Relaxed surfaces of Cu5Zn4Te3O18 (C2/c)

Miller indices refer to the conventional cell with roughly a = 15.1 Å, b = 8.9 Å, c = 10.5 Å, beta = 96.2°. A slab's termination, or an adsorbate's site, needn't be the most stable one. Unless it was free, the lattice is the bulk crystal's, which may come from another functional.

A (310) slab (30 Cu, 108 O, 18 Te and 24 Zn atoms), relaxed in r2SCAN:
180
Lattice="10.3483 0 0 0.8327 15.1294 0 0 0 26.8955" pbc="T T F"
O 7.006 9.553 7.518
O 5.993 4.211 7.614
O 5.659 14.401 7.603
O 9.286 11.121 7.651
Zn 10.15 12.745 7.744
O 11.107 14.457 7.655
O 0.856 4.216 7.823
O 1.763 9.589 7.758
Zn 6.786 2.462 7.884
O 8.315 5.531 7.874
O 4.26 10.981 7.872
Zn 5.308 12.568 8.004
Cu 2.347 7.849 8.073
O 2.625 0.725 8.313
Cu 1.678 2.404 8.333
O 3.072 6.137 8.332
Cu 5.405 9.162 8.346
O 7.78 0.761 8.407
Cu 9.393 3.895 8.366
Zn 9.082 7.112 8.379
Cu 2.499 14.069 8.575
O 0.67 6.926 8.847
O 10.148 2.001 8.876
Te 8.021 10.398 8.851
O 6.92 11.982 8.9
O 1.805 12.187 8.855
O 5.285 1.777 8.98
O 5.919 6.922 9.047
Te 2.806 10.516 9.028
Te 6.747 5.136 9.069
Te 4.301 0.12 9.195
Te 9.463 0.201 9.214
O 3.749 8.775 9.165
O 9.07 8.791 9.2
Te 1.652 5.223 9.316
O 7.826 3.502 9.361
O 2.675 3.621 9.416
O 4.092 13.621 9.541
O 9.581 13.558 9.578
Cu 4.144 6.708 9.974
O 6.602 9.533 10.108
Cu 10.613 11.882 10.081
Cu 6.894 1.254 10.162
Zn 10.706 8.427 10.234
Zn 4.236 2.989 10.314
O 5.399 4.587 10.318
O 10.473 4.652 10.344
O 6.572 14.577 10.273
O 1.482 14.925 10.261
O 1.319 10.084 10.376
Cu 7.572 12.922 10.425
O 7.817 6.049 10.468
O 8.807 11.215 10.456
O 3.738 11.033 10.643
Cu 7.046 7.753 10.728
O 3.64 1.018 10.812
O 2.51 6.073 10.824
O 8.656 0.914 10.858
Zn 9.784 2.75 10.851
Zn 4.033 12.865 11.318
Zn 5.501 10.39 11.401
Zn 9.193 5.451 11.669
Cu 1.626 0.462 11.838
O 6.185 2.061 11.772
O 5.006 7.142 11.773
O 10.476 7.328 11.835
O 0.993 2.257 11.879
O 5.762 12.254 11.99
Zn 4.663 5.182 12.144
O 0.712 12.079 12.132
O 3.491 3.598 12.213
O 8.576 3.556 12.17
Cu 1.887 10.327 12.249
O 8.193 13.229 12.319
O 7.956 8.365 12.439
Zn 9.216 14.839 12.388
Cu 4.556 1.372 12.547
O 2.796 8.586 12.52
O 3.015 13.825 12.61
Cu 1.76 6.68 12.702
Cu 9.229 11.448 12.684
Te 7.158 2.882 13.235
O 6.143 4.51 13.189
O 1.057 4.736 13.208
O 5.293 9.611 13.197
Te 2.013 3.082 13.289
O 10.123 9.783 13.316
O 10.954 14.62 13.271
O 2.767 1.274 13.38
Te 4.341 7.932 13.447
Te 9.515 7.932 13.447
O 5.915 14.589 13.516
O 8.077 1.242 13.624
O 8.908 6.081 13.579
Te 6.669 12.78 13.607
O 3.39 6.252 13.698
O 7.626 11.126 13.689
O 2.539 11.353 13.707
Te 1.524 12.981 13.661
Cu 9.801 4.414 14.212
Cu 6.921 9.183 14.193
O 5.667 2.038 14.286
Cu 4.126 14.49 14.348
O 5.887 7.279 14.374
Zn 9.814 1.024 14.508
O 0.727 7.498 14.455
O 0.49 2.633 14.577
Cu 6.796 5.537 14.646
O 5.192 12.265 14.683
O 10.454 12.307 14.726
O 7.97 3.784 14.763
Zn 4.018 10.681 14.752
O 2.919 3.609 14.907
O 7.689 13.606 15.017
Cu 6.223 0.271 15.057
O 8.555 8.535 15.06
O 3.677 8.721 15.123
O 2.498 13.802 15.124
Zn 9.837 10.412 15.226
Zn 3.181 5.473 15.494
Zn 4.649 2.998 15.577
Zn 9.246 13.113 16.045
O 10.374 14.949 16.037
O 6.171 9.79 16.073
O 5.042 14.844 16.083
Cu 1.637 8.11 16.166
O 4.944 4.831 16.252
O 10.223 4.648 16.44
O 0.865 9.813 16.428
Cu 1.11 2.94 16.47
O 7.363 5.779 16.52
O 7.2 0.938 16.635
O 2.11 1.286 16.623
O 8.557 11.211 16.552
O 3.283 11.276 16.578
Zn 4.446 12.874 16.582
Zn 8.325 7.437 16.661
Cu 1.788 14.609 16.734
Cu 8.418 3.982 16.814
O 2.08 6.33 16.787
Cu 4.538 9.155 16.922
O 9.45 2.305 17.318
O 4.59 2.242 17.355
O 6.006 12.242 17.482
O 0.856 12.36 17.535
Te 7.029 10.64 17.58
Te 8.734 0.532 17.682
Te 3.549 0.613 17.701
O 4.934 7.089 17.73
O 9.96 7.072 17.695
O 2.763 8.941 17.848
Te 1.934 10.726 17.826
Te 5.876 5.347 17.867
O 3.397 14.086 17.916
O 6.877 3.676 18.041
O 1.762 3.881 17.996
Te 0.661 5.465 18.044
O 8.011 8.937 18.048
O 8.883 13.862 18.02
Cu 6.183 1.794 18.32
Cu 3.277 6.702 18.549
Zn 9.948 8.751 18.516
Cu 9.637 11.967 18.53
O 0.902 15.102 18.489
O 5.225 0.009 18.583
O 5.61 9.726 18.565
Cu 7.004 13.459 18.564
Cu 6.335 8.014 18.823
Zn 3.374 3.295 18.891
O 4.422 4.883 19.022
O 10.715 10.331 19.021
Zn 1.896 13.401 19.012
O 6.918 6.273 19.138
O 7.826 11.648 19.074
O 7.923 1.406 19.241
Zn 8.881 3.119 19.151
O 9.744 4.742 19.245
O 3.023 1.463 19.293
O 2.688 11.651 19.283
O 1.676 6.31 19.377

A (310) slab (30 Cu, 108 O, 18 Te and 24 Zn atoms), relaxed in r2SCAN with the first 66 atoms held:
180
Lattice="10.3483 0 0 0.8327 15.1294 0 0 0 28.0086" pbc="T T F"
O 4.536 0.809 11.361
Zn 0.337 2.502 11.424
Zn 4.832 12.626 11.733
Zn 6.349 10.191 11.981
Zn 10.012 5.186 12.29
Cu 2.482 0.192 12.372
O 7.07 1.833 12.384
O 5.812 6.878 12.353
O 0.949 7.024 12.426
O 1.849 1.982 12.481
O 6.598 12.086 12.465
O 1.538 11.81 12.632
O 9.468 3.267 12.784
O 4.293 3.357 12.834
Zn 5.511 4.916 12.773
Cu 2.692 10.054 12.772
O 9.012 13.09 12.827
Zn 10.006 14.719 12.903
O 8.792 8.143 12.989
Cu 5.437 1.167 13.135
O 3.618 8.313 13.083
O 3.838 13.544 13.081
Cu 10.086 11.216 13.202
Cu 2.587 6.402 13.286
O 6.123 9.379 13.742
O 1.423 14.379 13.746
Te 8.012 2.64 13.844
O 7.023 4.288 13.769
O 1.896 4.449 13.845
O 0.638 9.518 13.828
O 3.637 0.993 13.94
Te 2.837 2.782 13.924
Te 5.174 7.687 14.004
Te 10.348 7.687 14.004
Te 7.511 12.592 14.085
O 6.712 14.382 14.068
O 9.71 5.857 14.181
O 8.452 10.925 14.163
O 3.325 11.086 14.24
Te 2.337 12.734 14.164
O 8.925 0.996 14.262
O 4.225 5.996 14.267
Cu 7.761 8.973 14.722
Cu 0.262 4.159 14.807
O 6.51 1.831 14.928
O 6.73 7.062 14.925
Cu 4.912 14.208 14.873
O 1.556 7.231 15.02
Zn 0.342 0.655 15.106
O 1.336 2.284 15.181
Cu 7.657 5.32 15.237
Zn 4.837 10.459 15.236
O 6.055 12.018 15.175
O 0.881 12.107 15.225
O 8.811 3.564 15.377
O 3.751 3.289 15.543
O 8.499 13.392 15.528
Cu 7.033 0.053 15.637
O 9.399 8.35 15.582
O 3.278 13.541 15.625
O 4.536 8.497 15.655
Zn 10.685 10.189 15.719
Zn 3.999 5.184 16.028
Zn 5.516 2.749 16.275
Zn 10.012 12.873 16.584
O 5.812 14.565 16.648
O 6.646 4.506 8.093
O 7.821 9.188 8.142
O 2.65 9.453 8.14
Zn 1.304 10.8 8.127
O 9.865 10.889 8.11
O 6.48 14.198 8.098
Cu 3.059 7.589 8.285
O 1.773 14.416 8.26
O 1.512 3.942 8.388
Zn 4.892 4.295 8.473
O 9.113 5.269 8.527
O 3.617 5.779 8.472
O 5.195 10.643 8.513
Zn 6.127 12.376 8.565
O 3.501 0.594 8.838
O 8.703 0.462 8.903
Cu 2.411 2.15 8.899
Cu 10.058 3.505 8.921
Zn 9.774 6.932 8.923
Cu 6.214 8.76 8.898
Cu 3.354 13.942 9.129
O 2.685 11.826 9.292
O 1.374 6.703 9.367
O 6.083 1.696 9.474
O 0.614 1.816 9.52
Te 8.769 10.151 9.46
O 7.671 11.723 9.511
O 4.491 8.398 9.64
Te 3.718 10.189 9.62
Te 5.2 0.008 9.665
O 3.616 3.489 9.702
Te 7.563 4.908 9.682
O 6.771 6.803 9.728
Te 11.123 15.033 9.73
Te 2.318 5.047 9.772
O 9.929 8.586 9.755
O 8.453 3.235 9.93
O 4.976 13.454 10.034
O 10.432 13.331 10.261
Cu 7.78 1.261 10.419
Cu 4.999 6.552 10.529
Cu 1.093 11.772 10.572
O 7.457 9.3 10.746
O 7.542 14.517 10.71
O 6.007 4.471 10.78
Zn 1.177 8.116 10.821
O 2.34 14.685 10.827
O 2.201 9.742 10.855
Cu 8.476 12.821 10.877
Zn 4.972 2.71 10.97
O 0.99 4.418 10.975
O 9.654 11.002 10.971
O 8.562 5.752 11.143
O 3.312 5.906 11.167
O 4.571 10.74 11.234
O 9.445 0.746 11.348
Cu 7.866 7.513 11.351
Cu 2.482 7.862 16.657
O 0.903 14.628 16.66
O 5.778 4.634 16.774
O 7.036 9.468 16.842
O 1.786 9.622 16.865
O 0.694 4.373 17.037
O 9.359 10.957 17.034
Zn 5.376 12.665 17.038
Cu 1.873 2.554 17.131
O 8.009 0.69 17.181
O 8.147 5.632 17.154
Zn 9.171 7.258 17.187
O 4.341 10.903 17.229
O 2.806 0.857 17.299
O 2.891 6.075 17.263
Cu 9.255 3.603 17.437
Cu 5.349 8.822 17.479
Cu 2.569 14.114 17.59
O 10.264 2.043 17.747
O 5.372 1.92 17.974
O 1.895 12.14 18.078
Te 8.031 10.328 18.236
Te 4.315 0.237 18.344
Te 9.573 0.342 18.278
O 0.419 6.788 18.254
O 3.577 8.571 18.281
Te 2.785 10.466 18.327
O 6.732 11.885 18.306
Te 6.63 5.186 18.389
O 5.857 6.976 18.368
O 2.677 3.651 18.497
Te 1.579 5.223 18.548
O 9.734 13.558 18.488
O 4.266 13.678 18.534
O 8.974 8.672 18.641
O 7.663 3.548 18.717
Cu 6.995 1.432 18.88
Cu 4.134 6.614 19.111
Zn 0.574 8.442 19.086
Cu 10.639 11.869 19.087
Cu 7.937 13.224 19.11
O 1.645 14.912 19.106
O 6.848 14.781 19.17
Zn 4.221 2.999 19.443
O 5.153 4.731 19.496
O 6.732 9.596 19.537
O 1.236 10.105 19.481
Zn 5.457 11.079 19.536
O 8.837 11.433 19.621
O 8.576 0.959 19.749
Cu 7.289 7.785 19.724
O 3.868 1.177 19.911
O 0.483 4.485 19.898
Zn 9.045 4.574 19.882
O 7.698 5.921 19.869
O 2.527 6.186 19.867
O 3.702 10.869 19.916

A (100) slab (20 Cu, 72 O, 12 Te and 16 Zn atoms), relaxed in r2SCAN:
120
Lattice="8.8054 0 0 0 10.3483 0 0 0 28.9639" pbc="T T F"
O 4.051 2.44 7.276
O 5.726 5.146 7.296
O 4.738 7.614 7.272
O 3.063 10.321 7.298
O 5.925 0.108 7.733
O 2.863 5.281 7.733
Zn 5.664 3.404 7.799
Zn 3.126 8.577 7.795
Cu 2.697 3.403 8.347
Cu 6.09 8.578 8.346
Te 4.234 0.88 8.433
Te 4.554 6.054 8.431
Cu 7.201 0.895 9.033
Cu 1.588 6.068 9.033
O 5.721 2.089 9.228
O 3.067 7.263 9.224
O 2.876 1.818 9.462
O 5.91 6.994 9.461
O 8.622 1.975 9.695
O 1.391 4.203 9.66
O 4.412 4.625 9.739
O 0.164 7.146 9.696
O 7.399 9.377 9.658
O 4.377 9.801 9.742
O 7.33 4.465 9.801
O 1.459 9.637 9.796
Cu 1.476 0.972 10.724
Zn 5.739 3.446 10.7
Cu 7.313 6.149 10.727
Zn 3.05 8.618 10.697
Te 8.697 3.552 10.78
Te 0.093 8.725 10.778
Zn 2.961 3.801 11.05
Zn 5.828 8.978 11.049
O 1.332 2.645 11.785
O 7.458 7.821 11.785
O 8.736 10.312 11.846
O 4.332 2.627 11.889
O 0.058 5.136 11.851
O 4.458 7.801 11.887
O 7.31 2.866 11.954
O 1.481 8.04 11.951
O 2.92 0.206 12.242
O 5.745 0.184 12.216
O 3.048 5.357 12.214
O 5.872 5.38 12.24
Cu 7.358 0.817 13.012
Cu 1.436 5.989 13.012
Te 4.332 1.157 13.111
Te 4.461 6.331 13.109
Cu 6.095 3.777 13.28
Cu 2.699 8.951 13.279
Zn 1.193 2.38 13.728
Zn 7.601 7.553 13.728
O 5.848 1.954 14.021
O 2.943 7.128 14.019
O 3.07 2.061 14.272
O 5.723 7.236 14.268
O 8.556 1.365 14.5
O 4.64 4.821 14.462
O 0.238 6.538 14.502
O 4.153 9.994 14.464
O 1.32 4.123 14.696
O 7.473 9.298 14.692
O 7.346 4.231 14.945
O 1.446 9.405 14.942
Zn 3.199 3.806 15.236
Zn 5.596 8.979 15.236
Cu 7.101 2.408 15.685
Cu 1.692 7.582 15.684
Te 0.058 5.028 15.855
Te 8.734 10.202 15.853
Cu 2.955 0.194 15.952
Cu 5.838 5.369 15.952
O 1.343 0.827 16.748
O 7.323 0.804 16.722
O 1.47 5.979 16.724
O 7.451 6.002 16.75
O 5.883 3.319 17.012
O 2.907 8.493 17.01
O 4.333 1.047 17.118
O 0.056 3.558 17.077
O 4.461 6.222 17.113
O 8.735 8.731 17.075
O 3.055 3.538 17.179
O 5.735 8.714 17.179
Zn 1.426 2.381 17.914
Zn 7.364 7.557 17.914
Cu 5.879 0.039 18.24
Te 4.496 2.634 18.186
Cu 2.911 5.21 18.236
Te 4.294 7.807 18.184
Zn 7.453 2.741 18.267
Zn 1.337 7.913 18.264
O 8.78 1.558 19.222
O 5.862 1.722 19.168
O 0.009 6.734 19.225
O 2.927 6.894 19.163
O 2.996 1.982 19.306
O 4.567 4.213 19.268
O 5.794 7.156 19.304
O 4.219 9.384 19.269
O 1.508 4.365 19.503
O 7.279 9.541 19.501
O 7.469 4.096 19.74
O 1.318 9.27 19.736
Cu 2.798 0.116 19.931
Cu 5.991 5.291 19.931
Te 8.637 0.131 20.531
Te 0.152 5.305 20.533
Cu 1.687 2.781 20.618
Cu 7.1 7.956 20.617
O 1.522 0.903 21.231
Zn 7.529 2.782 21.169
O 7.266 6.078 21.231
Zn 1.261 7.955 21.164
O 7.466 1.038 21.666
O 0.335 3.745 21.691
O 1.323 6.213 21.667
O 8.453 8.919 21.688

A (112) slab (30 Cu, 108 O, 18 Te and 24 Zn atoms), relaxed in r2SCAN with the first 80 atoms held:
180
Lattice="8.6326 0 0 -0.6491 18.8014 0 0 0 28.233" pbc="T T F"
O 3.249 6.084 11.393
Cu 8.136 8.71 11.353
O 0.546 1.787 11.582
O 3.841 16.108 11.586
O 6.432 2.07 11.72
O 8.383 6.567 11.677
Cu 6.463 11.839 11.743
Zn 6.298 4.043 11.767
O 1.739 11.396 11.769
Cu 4.721 7.466 11.991
Cu 5.408 17.234 12.1
Zn 4.48 1.855 12.323
Cu 3.666 12.86 12.348
O -0.242 13.303 12.322
O 4.346 3.829 12.37
O 1.746 18.132 12.414
O 1.6 4.111 12.508
O 6.288 8.592 12.505
Cu 1.993 15.99 12.738
O 6.88 18.616 12.698
O 3.198 9.296 12.818
O 5.738 13.363 12.778
Te 7.212 14.633 13.016
Te 3.138 5.115 13.093
O 0.183 9.207 13.114
Zn 0.247 11.453 13.068
O 4.871 0.11 13.283
Zn 1.088 2.421 13.385
O 7.125 4.467 13.443
O 2.56 14.027 13.393
O -0.035 15.89 13.43
Cu -0.079 5.723 13.478
O 4.501 6.393 13.547
O 6.95 11.025 13.528
O 6.012 16.136 13.637
Zn 1.781 8.264 13.72
O 2.839 1.694 13.851
O 1.756 6.361 13.881
Cu 6.559 0.992 13.96
Te 7.135 9.179 14.117
Te 2.494 18.58 14.117
Cu 7.711 17.367 14.273
O 3.882 11.998 14.352
O 2.799 16.665 14.382
Zn 3.857 10.095 14.513
O 8.258 2.223 14.596
O 7.32 7.333 14.705
O 1.137 11.965 14.686
O 5.673 2.469 14.803
O 3.078 4.331 14.84
Cu 5.717 12.636 14.755
O 7.145 13.892 14.79
Zn 4.55 15.937 14.848
O 0.767 18.248 14.95
O 5.455 9.152 15.12
Te 2.501 13.244 15.14
Te 7.058 3.726 15.217
Zn 5.391 6.906 15.165
O 2.44 9.063 15.415
Cu 3.645 2.369 15.495
O -0.1 4.995 15.455
O 6.742 18.544 15.535
O 7.983 9.767 15.728
O 4.038 14.247 15.725
O 3.892 0.226 15.819
O 5.88 5.055 15.911
Cu 1.972 5.498 15.885
O 1.292 14.53 15.863
Zn 1.158 16.504 15.91
Cu 0.23 1.125 16.133
Cu 0.917 10.893 16.242
Cu 7.808 6.519 16.49
O 3.899 6.962 16.464
Zn 7.972 14.315 16.466
O 7.839 16.289 16.513
O 1.797 2.251 16.647
O 5.888 11.791 16.556
O 5.092 16.572 16.651
O 2.389 12.275 16.84
Cu 6.135 9.649 16.88
O 2.178 2.753 7.34
O 7.641 13.005 7.515
O 4.488 1.025 7.917
O -0.201 10.259 7.972
Cu 0.612 2.094 8.142
Cu 0.588 13.839 8.114
O 6.957 5.358 8.335
O 5.75 10.89 8.404
O 2.024 14.908 8.408
Te 3.417 2.298 8.733
O 4.923 3.554 8.846
Zn 0.376 8.719 8.794
Te 7.499 11.646 8.822
Cu 6.874 3.5 8.886
O 4.701 15.657 8.944
O 0.64 6.741 9.097
O 1.852 1.193 9.172
O 7.645 1.717 9.189
O 3.032 10.813 9.327
Zn 4.116 18.515 9.291
Cu 4.468 12.072 9.427
O 0.414 12.578 9.502
O 2.601 17.354 9.498
O 2.676 3.832 9.747
O 7.187 8.033 9.749
Zn 5.752 9.4 9.655
Te 7.573 6.116 9.934
Zn 5.953 14.679 9.859
Te 3.055 15.565 9.858
O 6.225 12.825 9.958
Cu 4.232 4.859 10.08
O 8.02 4.26 10.378
O -0.286 18.307 10.378
O 3.827 1.346 10.528
Cu 1.848 6.896 10.501
O 4.25 8.654 10.524
O 7.347 10.6 10.542
O 3.343 13.627 10.452
O 5.632 18.322 10.455
O 1.509 8.827 10.563
Cu 2.207 0.257 10.716
Zn 1.103 3.466 10.706
O 5.85 5.755 10.782
Te 7.654 0.779 10.949
Zn -0.067 16.569 10.927
Zn 1.337 13.25 11.039
O 1.393 15.349 11.027
Te 2.975 10.088 11.055
O 7.014 15.459 11.264
O 4.407 11.287 11.557
O 1.231 7.072 16.676
O 7.256 2.9 16.969
O 4.245 3.009 17.206
Zn 4.301 5.109 17.195
Te 2.663 8.27 17.178
Zn 5.705 1.789 17.306
Te 6.616 17.579 17.284
O -0.212 12.603 17.451
Zn 4.535 14.893 17.527
Cu 3.431 18.102 17.517
O 6.923 7.759 17.691
O 4.129 9.532 17.67
O 1.388 9.705 17.709
Cu 3.79 11.462 17.732
O 1.811 17.012 17.705
O 0.006 0.036 17.778
O 2.295 4.732 17.781
O 5.924 0.051 17.855
O 6.25 14.098 17.855
Cu 1.406 13.5 18.153
O 8.045 5.534 18.275
Te 6.697 12.242 18.299
Te 2.583 2.793 18.375
Zn 8.318 3.68 18.374
O 7.083 10.325 18.484
O 2.962 14.526 18.486
Zn -0.114 8.959 18.578
O 3.037 1.004 18.735
O 5.223 5.781 18.731
Cu 1.17 6.286 18.806
O 2.606 7.545 18.906
Zn 0.873 18.644 18.942
O 6.626 16.642 19.044
O 4.998 11.618 19.136
O 3.787 17.165 19.061
O 0.937 2.702 19.289
Cu 7.398 14.859 19.347
Te 6.771 6.713 19.411
Zn 5.262 9.64 19.439
O 0.716 14.804 19.387
Te 2.221 16.061 19.501
O 3.615 3.45 19.825
O -0.112 7.469 19.828
O 7.314 13 19.898
Cu 5.05 4.52 20.119
Cu 5.027 16.264 20.091
O 5.84 8.1 20.261
O 1.15 17.333 20.316
O 6.63 5.354 20.718
O 3.46 15.605 20.893

A (111) slab (20 Cu, 72 O, 12 Te and 16 Zn atoms, net moment 0.3 μB), relaxed in r2SCAN with the first 47 atoms held:
120
Lattice="8.6326 0 0 3.4927 13.131 0 0 0 26.3976" pbc="T T F"
Zn 6.298 7.016 11.015
Cu 2.224 2.981 11.139
O 6.277 2.323 11.285
Te 7.64 3.68 11.313
Zn 10.414 11.637 11.537
O 9.178 4.817 11.551
O 6.432 5.129 11.593
Te 7.135 12.631 11.624
Zn 0.364 0.494 11.711
O 4.346 7.003 11.655
O 10.232 7.315 11.697
Te 3.138 8.451 11.935
O 4.501 9.808 11.962
Cu 8.554 9.15 12.109
Zn 4.48 5.115 12.233
O 10.388 9.882 12.289
O 7.125 7.947 12.472
O 5.455 12.922 12.584
O 7.32 11.065 12.765
O 11.073 12.93 12.893
O 4.49 0.566 12.968
Cu 6.057 1.797 13.1
O 2.395 2.748 13.115
Zn 9.721 5.987 13.061
O 7.529 3.297 13.232
Zn 5.391 10.805 13.336
O 4.871 3.762 13.694
O 2.839 5.444 13.733
O 3.078 8.259 13.84
Cu 2.642 0.818 14.098
Cu 6.559 4.812 14.058
O 8.532 9.083 14.214
O 8.258 6.181 14.274
O 5.673 6.48 14.392
Te 7.058 7.803 14.388
Cu 10.604 9.696 14.464
Te 3.144 3.71 14.59
O 5.88 9.284 14.628
O 3.899 11.268 14.551
Cu 7.808 10.856 14.716
O 0.614 0.941 14.787
Te 11.354 12.749 14.791
O 6.661 1.24 14.905
O 9.88 11.469 14.966
Cu 8.36 2.609 15.121
Cu 3.645 6.603 15.081
O 6.702 12.293 15.339
O 6.928 7.021 7.361
O 9.301 8.362 7.755
O 7.205 10.087 7.804
Zn 6.002 11.666 7.881
O 7.395 12.874 8.039
O 0.939 0.618 8.151
O 4.285 11.035 8.261
O 10.227 11.292 8.317
O 4.563 2.638 8.458
Cu 7.039 5.493 8.495
Te 7.573 8.356 8.523
Cu 2.939 1.27 8.579
Te 11.643 12.484 8.564
O 7.134 0.99 8.732
O 5.107 5.517 8.744
Cu 8.708 2.25 8.786
Te 3.605 4.284 8.799
O 1.946 2.929 9.035
O 2.64 6.099 9.008
Cu 10.311 9.276 8.952
Cu 8.206 11.3 9.063
Cu 4.221 7.217 9.178
O 7.689 3.856 9.373
O 5.86 8.326 9.524
O 7.982 6.779 9.698
Zn 5.433 1.414 9.757
O 3.249 8.862 9.977
O 8.546 9.431 9.997
Zn 9.754 6.162 10.14
Cu 4.77 10.277 10.119
O 6.24 11.536 10.312
O 3.263 12.257 10.412
O 3.469 1.075 10.554
O 8.829 12.338 10.649
O 3.657 4.137 10.706
O 9.01 2.268 11.1
O 3.537 1.99 15.476
O 1.466 3.632 15.525
Zn 4.388 9.794 15.874
O 7.512 4.126 15.966
O 3.893 4.803 15.998
Cu 8.834 5.836 16.119
O 1.875 6.909 16.174
Zn 5.29 1.35 16.337
O 7.355 7.549 16.283
O 11.009 9.634 16.432
O 4.293 7.793 16.487
O 7.99 10.485 16.688
O 11.202 12.614 16.749
Cu 9.731 11.352 16.995
Zn 2.08 2.433 17.129
O 5.018 11.125 17.2
Te 6.775 12.022 17.26
O 8.469 12.89 17.459
Zn 0.44 0.324 17.647
O 8.701 2.254 17.636
O 5.774 2.706 17.646
Zn 5.781 7.061 17.604
Te 2.634 8.054 17.622
O 2.313 0.484 17.741
Cu 4.475 4.218 17.841
Zn 7.985 8.817 17.827
Te 7.409 3.786 17.857
O 8.799 5.232 17.933
O 6.041 5.223 18.025
O 2.907 3.493 18.438
Zn 1.964 5.116 18.473
O 9.672 8.364 18.513
O 3.181 6.527 18.602
Cu 5.373 9.905 18.638
O 3.711 9.188 18.735
O 6.392 8.4 18.843
O 6.769 11.079 18.932
